Relaxed structures from a DFT study of the reaction SiH2* → SiH* + H* (decomposition of an adsorbed fragment; the group's H moves to a surface Ge atom that is bonded to its site) bridging neighbouring atoms of two dimers in one row (Si and Si) on otherwise clean Si0.5Ge0.5(001)-2×1, strained to the lattice of Si (−2.0%)

They can include metastable forms and reference structures, such as a clean host or a free molecule. Learned potentials proposed many of the starting structures, and made any amorphous part.

A slab (Ge56H34Si57), relaxed in r2SCAN+rVV10 with the first 64 atoms held:
147
Lattice="15.3748 0 0 0 15.3748 0 0 0 25" pbc="T T F"
H 1.922 0.803 6.033
H 5.766 0.766 6
H 9.609 0.803 6.033
H 13.453 0.766 6
H 1.922 3.04 6.033
H 9.609 3.04 6.033
H 5.766 3.078 6
H 13.453 3.078 6
H 1.922 4.647 6.033
H 5.766 4.647 6.033
H 9.609 4.61 6
H 13.453 4.61 6
H 1.922 6.884 6.033
H 5.766 6.884 6.033
H 9.609 6.921 6
H 13.453 6.921 6
H 1.922 8.453 6
H 5.766 8.453 6
H 9.609 8.453 6
H 13.453 8.491 6.033
H 13.453 10.728 6.033
H 1.922 10.765 6
H 5.766 10.765 6
H 9.609 10.765 6
H 1.922 12.335 6.033
H 5.766 12.335 6.033
H 9.609 12.297 6
H 13.453 12.335 6.033
H 1.922 14.571 6.033
H 5.766 14.571 6.033
H 9.609 14.609 6
H 13.453 14.571 6.033
Si 1.922 1.922 7.018
Ge 5.766 1.922 7.018
Si 9.609 1.922 7.018
Ge 13.453 1.922 7.018
Si 1.922 5.766 7.018
Si 5.766 5.766 7.018
Ge 9.609 5.766 7.018
Ge 13.453 5.766 7.018
Ge 1.922 9.609 7.018
Ge 5.766 9.609 7.018
Ge 9.609 9.609 7.018
Si 13.453 9.609 7.018
Si 1.922 13.453 7.018
Si 5.766 13.453 7.018
Ge 9.609 13.453 7.018
Si 13.453 13.453 7.018
Si 0 1.922 8.424
Ge 3.844 1.922 8.424
Si 7.687 1.922 8.424
Ge 11.531 1.922 8.424
Ge 0 5.766 8.424
Si 3.844 5.766 8.424
Ge 7.687 5.766 8.424
Ge 11.531 5.766 8.424
Ge 0 9.609 8.424
Si 3.844 9.609 8.424
Si 7.687 9.609 8.424
Si 11.531 9.609 8.424
Ge 0 13.453 8.424
Ge 3.844 13.453 8.424
Si 7.687 13.453 8.424
Si 11.531 13.453 8.424
Si 15.31 0.027 9.819
Ge 7.672 3.816 9.834
Si 11.561 3.846 9.838
Ge 15.302 3.817 9.846
Si 3.886 3.878 9.81
Ge 3.853 7.684 9.801
Ge 7.682 7.714 9.838
Ge 11.55 7.704 9.828
Si 15.346 7.686 9.816
Ge 3.882 11.504 9.837
Si 7.71 11.532 9.765
Si 11.566 11.545 9.756
Si 15.371 11.53 9.821
Si 7.674 15.373 9.797
Ge 11.534 15.338 9.871
Ge 3.842 15.371 9.889
Si 1.89 7.73 11.102
Si 1.911 11.511 11.135
Si 9.646 11.558 11.058
Si 1.841 0.036 11.154
Ge 1.941 3.818 11.161
Ge 9.633 3.838 11.212
Si 9.621 7.71 11.159
Si 9.551 15.335 11.184
Ge 5.76 3.849 11.33
Si 13.407 3.808 11.302
Ge 5.753 7.69 11.321
Ge 13.483 7.7 11.31
Ge 5.845 11.547 11.281
Ge 13.46 11.548 11.256
Ge 5.806 15.361 11.343
Si 13.458 15.363 11.311
Si 9.745 9.657 12.362
Si 9.593 1.871 12.521
Ge 1.984 5.839 12.517
Si 1.989 9.601 12.472
Si 9.557 13.398 12.498
Ge 1.905 13.453 12.508
Si 1.913 1.899 12.557
Ge 9.63 5.829 12.601
Si 13.414 1.904 12.693
Si 13.405 9.636 12.706
Si 13.457 13.457 12.72
Ge 5.745 1.925 12.829
Ge 13.368 5.725 12.764
Ge 5.806 5.779 12.833
Ge 5.788 9.63 12.76
Ge 5.835 13.428 12.856
Si 7.94 9.656 13.763
Si 0.042 9.643 13.917
Si 0.023 5.713 14.027
Ge 11.441 9.6 14.048
Si 3.748 9.696 14.036
Ge 11.428 13.243 14.01
Ge 0.005 1.806 14.073
Ge 7.814 1.792 14.136
Si 3.705 2.003 14.091
Ge 11.451 2.025 14.068
Si 3.761 13.303 14.076
Si 0.025 13.533 14.076
Ge 3.776 5.686 14.171
Ge 11.404 5.807 14.24
Si 7.88 13.488 14.158
Ge 7.787 5.921 14.293
Si 1.042 3.782 14.834
Si 0.913 7.691 14.771
Si 1.032 11.572 14.776
Ge 2.863 15.322 14.901
Ge 10.547 15.31 14.871
Ge 8.801 3.839 15.049
Si 3.239 7.748 15.242
Si 8.652 7.976 15.235
Si 8.494 11.424 15.168
Si 11.1 3.836 15.631
Ge 3.289 11.491 15.641
Si 8.274 15.303 15.635
Ge 3.28 3.785 15.728
Ge 11.132 7.797 15.731
Ge 11.044 11.429 15.702
Ge 0.476 15.319 15.701
H 3.481 7.837 16.712
Si 8.323 9.742 16.743
H 9.061 9.798 18.051

A slab (Ge56H34Si57), relaxed in r2SCAN+rVV10 with the first 64 atoms held:
147
Lattice="15.3748 0 0 0 15.3748 0 0 0 25" pbc="T T F"
H 1.922 0.803 6.033
H 5.766 0.766 6
H 9.609 0.803 6.033
H 13.453 0.766 6
H 1.922 3.04 6.033
H 9.609 3.04 6.033
H 5.766 3.078 6
H 13.453 3.078 6
H 1.922 4.647 6.033
H 5.766 4.647 6.033
H 9.609 4.61 6
H 13.453 4.61 6
H 1.922 6.884 6.033
H 5.766 6.884 6.033
H 9.609 6.921 6
H 13.453 6.921 6
H 1.922 8.453 6
H 5.766 8.453 6
H 9.609 8.453 6
H 13.453 8.491 6.033
H 13.453 10.728 6.033
H 1.922 10.765 6
H 5.766 10.765 6
H 9.609 10.765 6
H 1.922 12.335 6.033
H 5.766 12.335 6.033
H 9.609 12.297 6
H 13.453 12.335 6.033
H 1.922 14.571 6.033
H 5.766 14.571 6.033
H 9.609 14.609 6
H 13.453 14.571 6.033
Si 1.922 1.922 7.018
Ge 5.766 1.922 7.018
Si 9.609 1.922 7.018
Ge 13.453 1.922 7.018
Si 1.922 5.766 7.018
Si 5.766 5.766 7.018
Ge 9.609 5.766 7.018
Ge 13.453 5.766 7.018
Ge 1.922 9.609 7.018
Ge 5.766 9.609 7.018
Ge 9.609 9.609 7.018
Si 13.453 9.609 7.018
Si 1.922 13.453 7.018
Si 5.766 13.453 7.018
Ge 9.609 13.453 7.018
Si 13.453 13.453 7.018
Si 0 1.922 8.424
Ge 3.844 1.922 8.424
Si 7.687 1.922 8.424
Ge 11.531 1.922 8.424
Ge 0 5.766 8.424
Si 3.844 5.766 8.424
Ge 7.687 5.766 8.424
Ge 11.531 5.766 8.424
Ge 0 9.609 8.424
Si 3.844 9.609 8.424
Si 7.687 9.609 8.424
Si 11.531 9.609 8.424
Ge 0 13.453 8.424
Ge 3.844 13.453 8.424
Si 7.687 13.453 8.424
Si 11.531 13.453 8.424
Si 7.671 -0.001 9.797
Si 15.317 0.03 9.813
Ge 7.673 3.817 9.836
Ge 15.325 3.814 9.843
Si 3.893 3.868 9.791
Si 11.59 3.85 9.841
Ge 3.816 7.683 9.806
Ge 7.673 7.715 9.845
Ge 11.55 7.714 9.841
Si 15.347 7.685 9.822
Ge 3.872 11.509 9.825
Si 7.705 11.528 9.768
Si 11.569 11.534 9.775
Si 15.371 11.534 9.811
Ge 11.538 15.341 9.869
Ge 3.839 15.371 9.88
Si 1.847 0.029 11.147
Ge 1.973 3.811 11.142
Si 1.869 7.717 11.144
Si 1.909 11.514 11.117
Si 9.632 11.549 11.079
Ge 9.648 3.82 11.192
Si 9.611 7.726 11.179
Si 9.551 15.337 11.179
Si 13.464 0.006 11.299
Ge 5.751 3.833 11.321
Si 13.439 3.828 11.313
Ge 5.726 7.681 11.305
Ge 13.481 7.707 11.322
Ge 5.828 11.549 11.268
Ge 13.48 11.551 11.268
Ge 5.797 15.354 11.333
Si 9.76 9.663 12.435
Si 1.92 1.895 12.526
Si 9.596 1.868 12.53
Ge 1.911 5.785 12.531
Si 1.927 9.631 12.467
Ge 1.902 13.447 12.494
Si 9.565 13.403 12.495
Ge 9.633 5.812 12.571
Si 13.433 1.919 12.689
Ge 5.72 9.622 12.735
Si 13.517 9.641 12.727
Si 13.483 13.485 12.704
Ge 5.721 1.911 12.824
Ge 13.476 5.738 12.79
Ge 5.735 5.769 12.812
Ge 5.805 13.421 12.843
Si 7.859 9.624 13.788
Ge 0.034 1.861 14.043
Si 0.12 9.545 13.992
Si 3.695 9.71 14.039
Ge 11.526 9.757 14.03
Ge 11.464 13.3 13.982
Ge 7.79 1.748 14.129
Si 3.685 1.997 14.085
Ge 11.465 2.043 14.069
Si 0.092 5.907 14.118
Si 3.74 13.277 14.076
Si 7.851 13.451 14.128
Si 0.038 13.567 14.066
Ge 3.746 5.634 14.215
Ge 11.454 5.688 14.167
Ge 7.745 5.84 14.205
Si 0.949 3.885 14.849
Si 2.81 7.704 14.814
Si 0.951 11.566 14.776
Ge 2.849 15.309 14.884
Ge 10.549 15.338 14.865
Ge 8.778 3.791 15.025
Si 8.657 11.47 15.146
Si 8.535 7.852 15.244
Ge 10.96 7.772 15.298
Si 0.584 7.767 15.51
Si 8.274 15.264 15.618
Si 11.079 3.827 15.664
Ge 3.225 11.493 15.664
Ge 11.076 11.534 15.705
Ge 0.468 15.365 15.688
Ge 3.209 3.742 15.754
H 6.08 9.68 16.202
Si 7.583 9.721 16.268
H 11.407 7.853 16.766

A slab (Ge56H34Si57), relaxed in r2SCAN+rVV10 with the first 64 atoms held:
147
Lattice="15.3748 0 0 0 15.3748 0 0 0 25" pbc="T T F"
H 1.922 0.803 6.033
H 5.766 0.766 6
H 9.609 0.803 6.033
H 13.453 0.766 6
H 1.922 3.04 6.033
H 9.609 3.04 6.033
H 5.766 3.078 6
H 13.453 3.078 6
H 1.922 4.647 6.033
H 5.766 4.647 6.033
H 9.609 4.61 6
H 13.453 4.61 6
H 1.922 6.884 6.033
H 5.766 6.884 6.033
H 9.609 6.921 6
H 13.453 6.921 6
H 1.922 8.453 6
H 5.766 8.453 6
H 9.609 8.453 6
H 13.453 8.491 6.033
H 13.453 10.728 6.033
H 1.922 10.765 6
H 5.766 10.765 6
H 9.609 10.765 6
H 1.922 12.335 6.033
H 5.766 12.335 6.033
H 9.609 12.297 6
H 13.453 12.335 6.033
H 1.922 14.571 6.033
H 5.766 14.571 6.033
H 9.609 14.609 6
H 13.453 14.571 6.033
Si 1.922 1.922 7.018
Ge 5.766 1.922 7.018
Si 9.609 1.922 7.018
Ge 13.453 1.922 7.018
Si 1.922 5.766 7.018
Si 5.766 5.766 7.018
Ge 9.609 5.766 7.018
Ge 13.453 5.766 7.018
Ge 1.922 9.609 7.018
Ge 5.766 9.609 7.018
Ge 9.609 9.609 7.018
Si 13.453 9.609 7.018
Si 1.922 13.453 7.018
Si 5.766 13.453 7.018
Ge 9.609 13.453 7.018
Si 13.453 13.453 7.018
Si 0 1.922 8.424
Ge 3.844 1.922 8.424
Si 7.687 1.922 8.424
Ge 11.531 1.922 8.424
Ge 0 5.766 8.424
Si 3.844 5.766 8.424
Ge 7.687 5.766 8.424
Ge 11.531 5.766 8.424
Ge 0 9.609 8.424
Si 3.844 9.609 8.424
Si 7.687 9.609 8.424
Si 11.531 9.609 8.424
Ge 0 13.453 8.424
Ge 3.844 13.453 8.424
Si 7.687 13.453 8.424
Si 11.531 13.453 8.424
Si 7.669 -0.001 9.793
Si 15.322 0.031 9.809
Ge 7.681 3.816 9.841
Ge 15.322 3.815 9.848
Si 3.897 3.87 9.794
Si 11.589 3.85 9.845
Ge 3.815 7.683 9.809
Ge 7.667 7.715 9.84
Ge 11.55 7.713 9.843
Si 15.347 7.684 9.821
Ge 3.869 11.509 9.824
Si 7.705 11.526 9.77
Si 11.562 11.534 9.775
Si 15.367 11.533 9.813
Ge 11.542 15.34 9.864
Ge 3.838 15.373 9.877
Si 1.85 0.032 11.147
Ge 1.975 3.813 11.141
Si 1.868 7.716 11.145
Si 1.907 11.512 11.117
Si 9.631 11.523 11.087
Ge 9.655 3.824 11.207
Si 9.601 7.697 11.171
Si 9.553 15.339 11.166
Si 13.47 0.014 11.291
Ge 5.758 3.847 11.326
Si 13.434 3.839 11.321
Ge 5.726 7.679 11.308
Ge 13.489 7.696 11.321
Ge 5.827 11.549 11.267
Ge 13.469 11.54 11.269
Ge 5.795 15.369 11.328
Si 9.759 9.621 12.435
Si 1.922 1.898 12.526
Si 9.594 1.857 12.53
Ge 1.913 5.785 12.534
Si 1.926 9.631 12.469
Ge 1.9 13.449 12.488
Si 9.544 13.399 12.47
Ge 9.652 5.811 12.6
Si 13.437 1.92 12.688
Ge 5.72 9.622 12.735
Si 13.517 9.631 12.727
Si 13.509 13.486 12.685
Ge 5.724 1.923 12.825
Ge 13.448 5.742 12.814
Ge 5.759 5.779 12.828
Ge 5.787 13.434 12.826
Si 7.859 9.632 13.791
Ge 11.464 13.426 13.922
Ge 0.038 1.865 14.042
Si 0.119 9.54 13.996
Ge 11.528 9.464 14.03
Si 3.696 9.711 14.04
Ge 7.797 1.796 14.129
Si 3.688 2.006 14.087
Ge 11.472 2.071 14.071
Si 0.085 5.908 14.113
Si 3.733 13.285 14.072
Si 7.829 13.508 14.105
Si 0.046 13.568 14.069
Ge 3.755 5.639 14.212
Ge 11.446 5.828 14.225
Ge 7.76 5.904 14.248
Si 0.949 3.892 14.849
Si 2.811 7.704 14.815
Si 0.952 11.561 14.775
Ge 10.509 0.028 14.901
Ge 2.849 15.32 14.884
Ge 8.797 3.844 15.019
Si 8.707 7.878 15.248
Si 8.482 11.496 15.153
Ge 10.901 11.471 15.233
Si 0.585 7.762 15.51
Si 11.091 3.875 15.625
Si 8.229 15.298 15.629
Ge 3.227 11.498 15.661
Ge 0.468 15.371 15.689
Ge 3.209 3.752 15.754
Ge 11.127 7.751 15.778
H 6.08 9.644 16.199
Si 7.583 9.656 16.273
H 11.403 11.563 16.681
